Relaxed structures from a DFT study of these cases:
- MoO2Cl2 adsorbed on a full inhibitor layer of butylphosphonic acid (bound by BuPO3H2 → PC4H10O3* + ½ H2; 5.7 per nm²) on bare Ru(0001)
- the reaction MoO2Cl2 → MoO2Cl* + Cl* at a full inhibitor layer of butylphosphonic acid (bound by BuPO3H2 → PC4H10O3* + ½ H2; 5.7 per nm²) on bare Ru(0001)
- the reaction [C4H10O3P]H* + MoO2Cl2 → [C4H10O3P]MoOCl2(OH)* at a full inhibitor layer of butylphosphonic acid (bound by BuPO3H2 → PC4H10O3* + ½ H2; 5.7 per nm²) on bare Ru(0001)
- the reaction MoO2Cl2 → MoOCl2* + O* at a full inhibitor layer of butylphosphonic acid (bound by BuPO3H2 → PC4H10O3* + ½ H2; 5.7 per nm²) on bare Ru(0001)
- MoO2Cl2 adsorbed on a full inhibitor layer of butylphosphonic acid (bound by BuPO3H2 → PC4H10O3* + ½ H2; 5.7 per nm²), less one molecule per cell, on bare Ru(0001)
- the reaction MoO2Cl2 → MoO2Cl* + Cl* at a full inhibitor layer of butylphosphonic acid (bound by BuPO3H2 → PC4H10O3* + ½ H2; 5.7 per nm²), less one molecule per cell, on bare Ru(0001)

They can include metastable forms and reference structures, such as a clean host or a free molecule. Learned potentials proposed many of the starting structures, and made any amorphous part.

A slab (C36Cl2H90MoO29P9Ru100), relaxed in r2SCAN+rVV10 with the first 50 atoms held:
267
Lattice="13.485 0 0 -6.7425 11.6784 0 0 0 32.5" pbc="T T F"
Ru 0 1.557 6
Ru 2.697 1.557 6
Ru 5.394 1.557 6
Ru 8.091 1.557 6
Ru 10.788 1.557 6
Ru -1.349 3.893 6
Ru 1.348 3.893 6
Ru 4.045 3.893 6
Ru 6.742 3.893 6
Ru 9.439 3.893 6
Ru -2.697 6.229 6
Ru 0 6.229 6
Ru 2.697 6.229 6
Ru 5.394 6.229 6
Ru 8.091 6.229 6
Ru -4.046 8.564 6
Ru -1.349 8.564 6
Ru 1.348 8.564 6
Ru 4.045 8.564 6
Ru 6.742 8.564 6
Ru -5.394 10.9 6
Ru -2.697 10.9 6
Ru 0 10.9 6
Ru 2.697 10.9 6
Ru 5.394 10.9 6
Ru 1.348 0.779 8.126
Ru 4.045 0.779 8.126
Ru 6.742 0.779 8.126
Ru 9.439 0.779 8.126
Ru 12.136 0.779 8.126
Ru 0 3.114 8.126
Ru 2.697 3.114 8.126
Ru 5.394 3.114 8.126
Ru 8.091 3.114 8.126
Ru 10.788 3.114 8.126
Ru -1.349 5.45 8.126
Ru 1.348 5.45 8.126
Ru 4.045 5.45 8.126
Ru 6.742 5.45 8.126
Ru 9.439 5.45 8.126
Ru -2.697 7.786 8.126
Ru 0 7.786 8.126
Ru 2.697 7.786 8.126
Ru 5.394 7.786 8.126
Ru 8.091 7.786 8.126
Ru -4.046 10.121 8.126
Ru -1.349 10.121 8.126
Ru 1.348 10.121 8.126
Ru 4.045 10.121 8.126
Ru 6.742 10.121 8.126
Ru 5.399 1.552 10.242
Ru 10.786 1.555 10.242
Ru 4.04 3.897 10.249
Ru 5.394 6.231 10.247
Ru 0.004 1.563 10.255
Ru 2.7 1.559 10.251
Ru 8.091 1.56 10.258
Ru -1.35 3.889 10.266
Ru 1.343 3.899 10.262
Ru 6.754 3.892 10.252
Ru 9.428 3.892 10.27
Ru -2.702 6.226 10.264
Ru -0.001 6.225 10.262
Ru 2.689 6.233 10.264
Ru 8.091 6.233 10.255
Ru -4.049 8.562 10.256
Ru -1.347 8.563 10.254
Ru 1.35 8.561 10.27
Ru 4.046 8.563 10.258
Ru 6.741 8.565 10.258
Ru -5.393 10.9 10.259
Ru -2.691 10.896 10.253
Ru 0.012 10.893 10.262
Ru 2.703 10.885 10.261
Ru 5.395 10.898 10.259
Ru 1.367 0.786 12.294
Ru 4.065 0.782 12.271
Ru 6.734 0.767 12.285
Ru 9.436 0.751 12.266
Ru 12.129 0.799 12.265
Ru 0 3.112 12.311
Ru 2.692 3.116 12.279
Ru 5.389 3.108 12.254
Ru 8.076 3.086 12.329
Ru 10.77 3.096 12.288
Ru -1.365 5.447 12.301
Ru 6.737 5.443 12.276
Ru 1.348 5.467 12.306
Ru 4.046 5.463 12.289
Ru 9.422 5.457 12.299
Ru -2.697 7.788 12.284
Ru -0.009 7.77 12.284
Ru 2.722 7.8 12.316
Ru 5.398 7.782 12.254
Ru 8.074 7.794 12.302
Ru -4.033 10.127 12.283
Ru -1.318 10.127 12.289
Ru 1.376 10.101 12.299
Ru 4.07 10.097 12.318
Ru 6.747 10.123 12.299
O 9.311 0.607 14.312
O 12.049 0.814 14.313
O 6.639 5.265 14.348
O 4.071 0.794 14.366
O 10.68 3.107 14.367
O 2.633 3.151 14.39
O 5.231 3.201 14.43
O 1.38 5.394 14.428
O 9.45 5.402 14.424
O -0.185 7.694 14.36
O 8.132 7.937 14.388
O -1.135 10.09 14.442
O -3.926 10.218 14.421
O 1.53 0.644 14.478
O 7.995 2.829 14.508
O 0.086 3.272 14.473
O 4.116 5.479 14.509
O -2.629 8.047 14.504
O 4.331 10.057 14.485
O 6.787 0.696 14.556
H 4.323 2.83 14.604
H -0.837 4.467 14.638
O -1.537 5.226 14.627
O 3.066 7.739 14.553
H -3.317 8.779 14.606
O 6.736 10.451 14.571
H -6.038 11.268 14.578
H 3.455 6.813 14.71
H -0.155 11.421 14.766
P 2.892 0.003 14.897
P 1.42 3.928 14.903
P 10.549 4.495 14.95
P 5.365 4.728 14.946
P -1.189 8.653 14.945
P 5.321 11.12 14.93
P 8.188 1.397 14.952
H 5.487 8.522 15.096
O 1.567 9.621 15.356
H 8.183 5.773 15.6
H 1.167 6.587 15.586
O 5.881 7.786 15.615
P 7.463 7.728 15.695
P 2.28 8.399 15.785
O 7.819 6.342 16.332
O 1.444 7.177 16.341
H 12.393 1.786 16.471
C 8.531 1.188 16.707
C 1.513 3.933 16.696
C 10.318 4.323 16.722
C 5.532 4.448 16.706
C -1.267 8.607 16.741
H 7.694 9.849 16.681
C 5.248 11.374 16.71
C -3.787 11.654 16.697
H 8.55 0.098 16.829
H 9.578 1.511 16.754
H 3.398 2.085 16.824
H 9.276 3.993 16.812
H 6.59 4.184 16.766
H 4.989 3.521 16.913
H -4.396 8.82 16.938
H 4.223 9.207 16.92
H 1.661 2.897 17.005
H 10.93 3.476 17.048
H 2.419 4.491 16.956
H 0.024 5.466 17.004
H -2.317 8.417 16.983
C 7.995 8.845 16.972
H -3.291 10.73 17.001
H 4.18 11.392 16.952
H -4.822 11.558 17.031
H 0.248 0.906 17.149
H -0.717 7.718 17.055
H -1.264 10.733 17.138
C 12.643 0.998 17.187
H -0.548 3.823 17.193
C 3.37 8.6 17.193
H 5.668 10.506 17.223
H -3.504 6.386 17.255
H 4.678 1.061 17.41
C 3.589 1.175 17.396
C 0.288 4.489 17.41
H 3.742 7.602 17.425
H 0.286 9.972 17.351
H 5.479 6.484 17.463
C -0.781 9.827 17.517
H 7.583 2.906 17.623
C -2.924 5.533 17.615
H -1.874 5.824 17.566
C 7.747 1.849 17.836
C 5.206 5.48 17.779
H 6.755 1.394 17.93
H 4.126 5.487 17.963
H 2.518 10.259 18.288
C 7.509 8.503 18.379
H 6.415 8.583 18.425
C 2.656 9.179 18.417
H 1.654 8.749 18.514
C 12.177 1.378 18.59
H 11.093 1.502 18.555
H 7.752 7.463 18.618
C 3.04 1.318 18.813
H 1.951 1.444 18.757
H 2.286 5.812 18.837
H -0.901 2.356 18.863
C 0.483 4.595 18.923
H 7.02 5.283 18.878
H 9.449 2.298 19.048
C -1.082 9.65 19.001
H 3.502 3.42 19.06
H 9.115 4.994 19.108
C 5.952 5.12 19.059
C 10.186 5.226 19.06
H 0.813 6.725 19.113
H -2.154 9.457 19.128
H -5.554 10.467 19.132
C 8.519 1.734 19.151
H 5.84 4.049 19.241
H 8.817 0.69 19.299
H 0.933 3.67 19.295
H 3.198 0.379 19.357
H 10.702 4.317 19.387
H -0.5 4.663 19.405
C 1.323 5.788 19.352
H -0.578 8.746 19.363
H -4.258 9.321 19.362
C -5.347 9.43 19.411
H 5.493 11.042 19.415
H 5.542 0.066 19.523
C 3.639 2.474 19.594
H 4.465 9.218 19.581
C 12.516 0.383 19.69
H 4.711 2.33 19.746
H -3.494 7.281 19.727
C 3.423 8.901 19.704
C -0.674 10.844 19.844
H 0.397 11.037 19.757
H 0.097 0.394 19.924
H 3.452 7.819 19.86
C -2.969 6.365 20.011
H -1.897 6.585 20.003
H 5.621 6.964 20.156
H 7.618 3.319 20.323
C 5.502 5.887 20.29
C 7.797 2.245 20.388
H 1.515 5.769 20.427
H 6.835 1.751 20.535
H 4.449 5.691 20.509
H 11.981 0.631 20.607
H 3.166 2.576 20.572
C 7.658 9.166 20.828
H 2.819 10.669 20.808
H 6.577 9.309 20.911
C 2.816 9.582 20.921
H -0.898 10.687 20.901
H -3.245 6.121 21.038
H 7.882 8.141 21.133
H 1.78 9.264 21.069
H 6.082 5.596 21.169
H 8.403 2.072 21.279
O 11.401 3.086 21.378
H -5.35 9.841 21.541
O 0.665 2.621 21.584
H 3.369 9.341 21.83
Mo -0.699 3.287 22.337
Cl -0.364 5.503 22.749
Cl -1.016 2.303 24.358

A slab (C36Cl2H90MoO29P9Ru100), relaxed in r2SCAN+rVV10 with the first 50 atoms held:
267
Lattice="13.485 0 0 -6.7425 11.6784 0 0 0 32.5" pbc="T T F"
Ru 0 1.557 6
Ru 2.697 1.557 6
Ru 5.394 1.557 6
Ru 8.091 1.557 6
Ru 10.788 1.557 6
Ru -1.349 3.893 6
Ru 1.348 3.893 6
Ru 4.045 3.893 6
Ru 6.742 3.893 6
Ru 9.439 3.893 6
Ru -2.697 6.229 6
Ru 0 6.229 6
Ru 2.697 6.229 6
Ru 5.394 6.229 6
Ru 8.091 6.229 6
Ru -4.046 8.564 6
Ru -1.349 8.564 6
Ru 1.348 8.564 6
Ru 4.045 8.564 6
Ru 6.742 8.564 6
Ru -5.394 10.9 6
Ru -2.697 10.9 6
Ru 0 10.9 6
Ru 2.697 10.9 6
Ru 5.394 10.9 6
Ru 1.348 0.779 8.126
Ru 4.045 0.779 8.126
Ru 6.742 0.779 8.126
Ru 9.439 0.779 8.126
Ru 12.136 0.779 8.126
Ru 0 3.114 8.126
Ru 2.697 3.114 8.126
Ru 5.394 3.114 8.126
Ru 8.091 3.114 8.126
Ru 10.788 3.114 8.126
Ru -1.349 5.45 8.126
Ru 1.348 5.45 8.126
Ru 4.045 5.45 8.126
Ru 6.742 5.45 8.126
Ru 9.439 5.45 8.126
Ru -2.697 7.786 8.126
Ru 0 7.786 8.126
Ru 2.697 7.786 8.126
Ru 5.394 7.786 8.126
Ru 8.091 7.786 8.126
Ru -4.046 10.121 8.126
Ru -1.349 10.121 8.126
Ru 1.348 10.121 8.126
Ru 4.045 10.121 8.126
Ru 6.742 10.121 8.126
Ru 2.699 1.558 10.25
Ru 5.4 1.553 10.242
Ru 10.785 1.553 10.241
Ru 0.004 1.559 10.251
Ru 8.092 1.562 10.257
Ru -1.346 3.899 10.261
Ru 1.345 3.9 10.258
Ru 4.04 3.898 10.25
Ru 6.754 3.893 10.255
Ru 9.425 3.895 10.265
Ru -2.699 6.225 10.271
Ru 0 6.224 10.263
Ru 2.689 6.233 10.27
Ru 5.393 6.228 10.253
Ru 8.091 6.233 10.26
Ru -4.05 8.558 10.259
Ru -1.347 8.564 10.254
Ru 1.354 8.56 10.266
Ru 4.044 8.562 10.261
Ru 6.743 8.564 10.261
Ru -5.395 10.897 10.26
Ru -2.692 10.896 10.25
Ru 0.011 10.898 10.256
Ru 2.706 10.888 10.259
Ru 5.395 10.895 10.258
Ru 1.364 0.78 12.294
Ru 4.063 0.782 12.267
Ru 6.738 0.773 12.284
Ru 9.44 0.753 12.265
Ru 12.128 0.792 12.262
Ru -0.001 3.104 12.294
Ru 2.687 3.114 12.279
Ru 5.386 3.108 12.256
Ru 8.085 3.089 12.33
Ru 10.781 3.106 12.267
Ru 6.735 5.44 12.284
Ru 9.419 5.443 12.304
Ru -1.358 5.455 12.323
Ru 1.339 5.455 12.317
Ru 4.04 5.461 12.296
Ru -2.692 7.792 12.288
Ru -0.002 7.78 12.279
Ru 2.717 7.801 12.322
Ru 5.397 7.78 12.258
Ru 8.076 7.791 12.309
Ru -4.036 10.122 12.278
Ru -1.315 10.136 12.283
Ru 1.375 10.107 12.285
Ru 4.065 10.095 12.32
Ru 6.745 10.119 12.302
O 9.327 0.611 14.316
O 12.034 0.814 14.332
O -0.125 7.769 14.345
O 4.068 0.784 14.354
O 0.059 3.101 14.42
O 2.594 3.135 14.373
O 5.203 3.201 14.43
O 1.304 5.32 14.432
O 6.628 5.256 14.362
O 9.435 5.293 14.424
O 8.139 7.915 14.405
O -1.117 10.137 14.436
O -3.927 10.201 14.411
O 1.532 0.619 14.498
O 8.06 2.846 14.505
O 10.877 3.194 14.461
O -1.498 5.462 14.494
O 4.102 5.475 14.527
O -2.591 8.087 14.503
O 4.309 10.061 14.487
O 6.8 0.73 14.56
H 4.279 2.856 14.585
H 11.813 2.883 14.61
O 3.032 7.73 14.573
H -3.273 8.834 14.601
O 6.72 10.452 14.584
H -6.04 11.272 14.594
H 3.433 6.807 14.714
H -0.162 11.455 14.763
P 1.322 3.847 14.881
P -1.149 8.698 14.939
P 5.306 11.11 14.94
P -3.841 11.662 14.893
P 8.209 1.412 14.953
P -2.739 4.745 14.954
P 5.351 4.722 14.958
H 5.489 8.479 15.087
O 1.563 9.598 15.495
H 8.145 5.725 15.629
H 1.143 6.512 15.576
O 5.879 7.755 15.624
P 7.463 7.705 15.707
P 2.253 8.338 15.837
O 1.413 7.099 16.341
O 7.827 6.324 16.356
H -0.655 1.646 16.513
C 8.558 1.206 16.706
H 9.619 1.486 16.741
C 1.482 3.793 16.673
C 5.531 4.408 16.715
C 10.576 4.497 16.723
C -1.234 8.654 16.735
H 7.662 9.836 16.661
C 5.21 11.357 16.719
C -3.72 11.605 16.686
H 8.531 0.117 16.843
H 3.404 2.047 16.834
H 9.6 4.002 16.804
H 6.581 4.107 16.756
H 2.49 4.19 16.844
H 1.512 2.734 16.941
H 4.964 3.492 16.903
H -3.174 10.696 16.944
H 4.144 11.513 16.913
H 11.319 3.748 17.01
H 0.056 5.389 17.029
H -0.697 7.757 17.046
H -2.29 8.469 16.959
H -4.436 8.817 17.005
C 7.955 8.841 16.989
H 4.178 9.134 17.004
H -1.126 10.79 17.09
H -4.733 11.456 17.058
C 3.349 8.48 17.247
H 5.482 10.432 17.232
C 12.79 0.844 17.256
H -3.456 6.511 17.263
H 0.337 0.501 17.374
C 3.638 1.134 17.385
H 4.729 1.05 17.37
H 3.756 7.486 17.428
H 5.498 6.43 17.511
C -0.757 9.861 17.537
H 0.329 9.927 17.495
C 0.489 4.543 17.561
H 7.851 2.998 17.686
C -2.849 5.694 17.661
H -1.824 6.058 17.727
C 7.832 1.916 17.84
H -0.339 3.883 17.828
C 5.241 5.419 17.818
H 6.777 1.623 17.873
H 4.168 5.417 18.042
H 11.421 2.035 18.408
C 7.402 8.53 18.378
H 6.307 8.598 18.37
H 2.4 10.048 18.388
H 2.041 5.63 18.549
C 2.607 8.976 18.492
C 12.286 1.39 18.594
H 1.634 8.48 18.579
H 7.641 7.499 18.654
C 3.126 1.247 18.819
H 2.038 1.389 18.792
C 1.169 5.032 18.837
H 7.092 5.251 18.861
H -0.436 2.046 19.025
H 9.108 4.945 18.959
H -2.337 9.706 18.983
C -1.24 9.739 18.978
H 9.554 1.945 19.112
H 3.642 3.332 19.093
C 6.036 5.046 19.066
C 10.133 5.324 19.051
H -5.759 10.516 19.136
C 8.519 1.592 19.167
H 5.968 3.967 19.222
H -0.102 6.737 19.195
H 3.288 0.293 19.335
H 8.583 0.504 19.269
H 4.334 11.39 19.259
H 1.548 4.168 19.394
H 10.727 4.493 19.449
H -0.918 8.772 19.382
H -4.421 9.427 19.397
C 7.97 9.487 19.422
H 5.726 0.154 19.468
C 11.898 0.336 19.618
C 3.77 2.375 19.604
H -3.855 7.353 19.608
H 4.841 2.204 19.72
C 0.263 5.857 19.732
H 4.411 9.109 19.656
C 3.392 8.72 19.771
H 3.492 7.639 19.905
C -0.753 10.857 19.881
H 5.993 11.357 19.858
C -3.324 6.494 20.023
H 0.332 10.827 19.991
H -0.598 5.274 20.061
H -2.301 6.816 20.228
H 5.677 6.847 20.224
C 5.601 5.764 20.332
C 7.865 2.189 20.402
H 7.927 3.279 20.403
H 11.572 0.803 20.548
H 6.812 1.908 20.477
H 3.339 2.47 20.602
H 4.562 5.526 20.578
H 0.79 6.205 20.623
C 7.477 9.198 20.831
H 6.388 9.266 20.895
H 2.692 10.427 20.917
H -1.188 10.788 20.88
H 9.697 6.229 20.974
C 2.742 9.337 21
H 7.764 8.192 21.145
H 1.723 8.965 21.132
O -1.576 3.269 21.197
H 6.22 5.469 21.182
H 8.358 1.835 21.309
H -5.59 9.905 21.55
H 3.302 9.105 21.908
O 9.642 4.219 22.519
Mo 11.064 3.315 22.67
Cl 10.569 1.182 23.301
Cl -1.097 4.189 24.294

A slab (C36Cl2H90MoO29P9Ru100, net moment 0.5 μB), relaxed in r2SCAN+rVV10 with the first 50 atoms held:
267
Lattice="13.485 0 0 -6.7425 11.6784 0 0 0 32.5" pbc="T T F"
Ru 0 1.557 6
Ru 2.697 1.557 6
Ru 5.394 1.557 6
Ru 8.091 1.557 6
Ru 10.788 1.557 6
Ru -1.349 3.893 6
Ru 1.348 3.893 6
Ru 4.045 3.893 6
Ru 6.742 3.893 6
Ru 9.439 3.893 6
Ru -2.697 6.229 6
Ru 0 6.229 6
Ru 2.697 6.229 6
Ru 5.394 6.229 6
Ru 8.091 6.229 6
Ru -4.046 8.564 6
Ru -1.349 8.564 6
Ru 1.348 8.564 6
Ru 4.045 8.564 6
Ru 6.742 8.564 6
Ru -5.394 10.9 6
Ru -2.697 10.9 6
Ru 0 10.9 6
Ru 2.697 10.9 6
Ru 5.394 10.9 6
Ru 1.348 0.779 8.126
Ru 4.045 0.779 8.126
Ru 6.742 0.779 8.126
Ru 9.439 0.779 8.126
Ru 12.136 0.779 8.126
Ru 0 3.114 8.126
Ru 2.697 3.114 8.126
Ru 5.394 3.114 8.126
Ru 8.091 3.114 8.126
Ru 10.788 3.114 8.126
Ru -1.349 5.45 8.126
Ru 1.348 5.45 8.126
Ru 4.045 5.45 8.126
Ru 6.742 5.45 8.126
Ru 9.439 5.45 8.126
Ru -2.697 7.786 8.126
Ru 0 7.786 8.126
Ru 2.697 7.786 8.126
Ru 5.394 7.786 8.126
Ru 8.091 7.786 8.126
Ru -4.046 10.121 8.126
Ru -1.349 10.121 8.126
Ru 1.348 10.121 8.126
Ru 4.045 10.121 8.126
Ru 6.742 10.121 8.126
Ru 5.4 1.552 10.242
Ru 10.786 1.555 10.242
Ru 4.04 3.897 10.249
Ru 5.393 6.23 10.248
Ru 0.004 1.563 10.255
Ru 2.7 1.558 10.251
Ru 8.09 1.56 10.258
Ru -1.35 3.889 10.266
Ru 1.343 3.898 10.261
Ru 6.754 3.893 10.253
Ru 9.428 3.892 10.27
Ru -2.702 6.226 10.265
Ru -0.001 6.226 10.263
Ru 2.69 6.234 10.265
Ru 8.092 6.234 10.256
Ru -4.049 8.561 10.257
Ru -1.346 8.563 10.255
Ru 1.351 8.558 10.268
Ru 4.044 8.564 10.259
Ru 6.743 8.566 10.258
Ru -5.394 10.899 10.26
Ru -2.69 10.895 10.254
Ru 0.009 10.896 10.258
Ru 2.705 10.886 10.258
Ru 5.395 10.897 10.259
Ru 1.366 0.784 12.295
Ru 4.064 0.782 12.271
Ru 6.734 0.767 12.285
Ru 9.436 0.75 12.265
Ru 12.13 0.798 12.265
Ru 0 3.112 12.311
Ru 2.691 3.114 12.278
Ru 5.388 3.109 12.254
Ru 8.076 3.087 12.329
Ru 10.771 3.097 12.287
Ru -1.364 5.446 12.301
Ru 6.736 5.442 12.276
Ru 1.349 5.465 12.306
Ru 4.046 5.463 12.289
Ru 9.423 5.458 12.299
Ru -2.695 7.789 12.285
Ru -0.006 7.772 12.286
Ru 2.72 7.802 12.318
Ru 5.398 7.782 12.255
Ru 8.076 7.794 12.302
Ru -4.035 10.125 12.283
Ru -1.315 10.127 12.289
Ru 1.373 10.104 12.29
Ru 4.068 10.097 12.318
Ru 6.746 10.122 12.3
O 9.31 0.607 14.31
O 12.051 0.812 14.312
O 6.639 5.265 14.348
O 4.069 0.791 14.365
O 2.634 3.147 14.391
O 10.682 3.107 14.366
O 5.228 3.203 14.428
O 1.382 5.389 14.426
O 9.455 5.402 14.421
O -0.173 7.699 14.363
O 8.136 7.933 14.389
O -1.126 10.093 14.444
O -3.926 10.214 14.421
O 1.529 0.638 14.479
O 7.997 2.83 14.505
O 0.087 3.269 14.472
O 4.116 5.481 14.511
O -2.618 8.052 14.506
O 4.322 10.061 14.48
O 6.786 0.699 14.555
H 4.317 2.837 14.6
H -0.834 4.465 14.636
O -1.533 5.225 14.624
O 3.06 7.742 14.559
H -3.304 8.786 14.608
O 6.731 10.445 14.569
H -6.041 11.259 14.578
H 3.45 6.817 14.71
H -0.159 11.423 14.765
P 2.891 -0.001 14.897
P 1.421 3.924 14.904
P 10.553 4.495 14.949
P 5.365 4.729 14.947
P -1.177 8.657 14.949
P 5.317 11.117 14.928
P 8.188 1.399 14.952
H 5.497 8.503 15.074
O 1.566 9.616 15.405
H 8.179 5.765 15.6
H 1.172 6.576 15.591
O 5.885 7.783 15.618
P 7.467 7.723 15.696
P 2.282 8.388 15.806
O 7.821 6.336 16.333
O 1.451 7.159 16.351
H 12.41 1.774 16.475
C 8.534 1.191 16.706
H 9.583 1.512 16.748
C 1.511 3.929 16.697
C 10.322 4.325 16.72
C 5.535 4.444 16.706
C -1.255 8.612 16.746
H 7.698 9.842 16.686
C 5.245 11.365 16.708
C -3.785 11.649 16.697
H 8.553 0.101 16.828
H 3.396 2.081 16.83
H 9.279 3.997 16.81
H 6.594 4.181 16.763
H 4.994 3.516 16.911
H -4.393 8.811 16.945
H 4.233 9.184 16.938
H 1.66 2.893 17.006
H 10.932 3.479 17.049
H 2.416 4.488 16.959
H 0.018 5.458 17.001
H -2.306 8.417 16.987
C 7.998 8.838 16.976
H -3.287 10.726 16.999
H 4.177 11.387 16.951
H -4.82 11.549 17.032
H -0.703 7.725 17.061
H -1.256 10.739 17.14
H 0.254 0.879 17.155
C 12.65 0.981 17.19
H -0.55 3.813 17.194
H -3.494 6.392 17.243
C 3.378 8.578 17.21
H 5.661 10.491 17.215
H 4.677 1.058 17.415
C 3.588 1.169 17.399
C 0.284 4.482 17.41
H 3.748 7.579 17.441
H 0.292 9.978 17.364
H 5.485 6.475 17.473
C -0.776 9.834 17.524
H 7.597 2.912 17.627
C -2.921 5.538 17.611
H -1.869 5.823 17.569
C 7.757 1.854 17.839
C 5.21 5.47 17.783
H 6.765 1.403 17.937
H 4.13 5.479 17.967
H 2.53 10.239 18.302
C 7.508 8.493 18.381
H 6.414 8.571 18.424
C 2.661 9.159 18.433
H 11.101 1.502 18.549
H 1.657 8.734 18.523
C 12.183 1.361 18.592
H 7.752 7.453 18.62
C 3.037 1.308 18.817
H 1.948 1.431 18.762
H 2.281 5.807 18.842
H -0.883 2.329 18.874
C 0.477 4.591 18.922
H 7.023 5.264 18.881
H 9.469 2.298 19.041
C -1.083 9.661 19.007
C 8.537 1.737 19.15
H 3.496 3.409 19.072
H 9.106 5.009 19.095
C 5.954 5.102 19.062
C 10.179 5.236 19.053
H 0.807 6.722 19.111
H -2.156 9.471 19.132
H -5.563 10.457 19.137
H 5.84 4.031 19.238
H 8.833 0.692 19.296
H 0.926 3.667 19.298
H 3.197 0.367 19.358
H 10.687 4.326 19.386
H -0.506 4.66 19.402
C 1.316 5.785 19.353
H -0.582 8.757 19.373
H -4.264 9.315 19.371
C -5.354 9.421 19.416
H 5.471 11.017 19.398
H 5.545 0.08 19.522
C 3.632 2.462 19.603
H 4.462 9.192 19.608
C 12.498 0.353 19.686
H -3.496 7.292 19.717
C 3.419 8.877 19.723
H 4.703 2.319 19.76
C -0.673 10.856 19.847
H 0.399 11.047 19.759
H 0.075 0.354 19.936
H 3.446 7.794 19.878
C -2.977 6.374 20.005
H -1.905 6.588 20.006
H 5.629 6.941 20.168
H 7.644 3.325 20.323
C 5.508 5.865 20.297
C 7.827 2.252 20.392
H 1.501 5.766 20.429
H 4.454 5.67 20.516
H 11.952 0.597 20.599
H 6.869 1.755 20.553
H 3.154 2.56 20.579
C 7.646 9.154 20.831
H 2.803 10.644 20.822
H 6.565 9.291 20.909
C 2.805 9.556 20.936
H -0.897 10.704 20.904
H -3.26 6.132 21.031
H 7.875 8.13 21.137
H 1.77 9.234 21.082
H 6.088 5.568 21.173
H 8.448 2.087 21.275
O 11.331 3.051 21.316
O 0.615 2.57 21.537
H -5.369 9.831 21.546
H 3.357 9.32 21.847
Mo -0.763 3.234 22.277
Cl -0.418 5.449 22.727
Cl -1.094 2.259 24.307
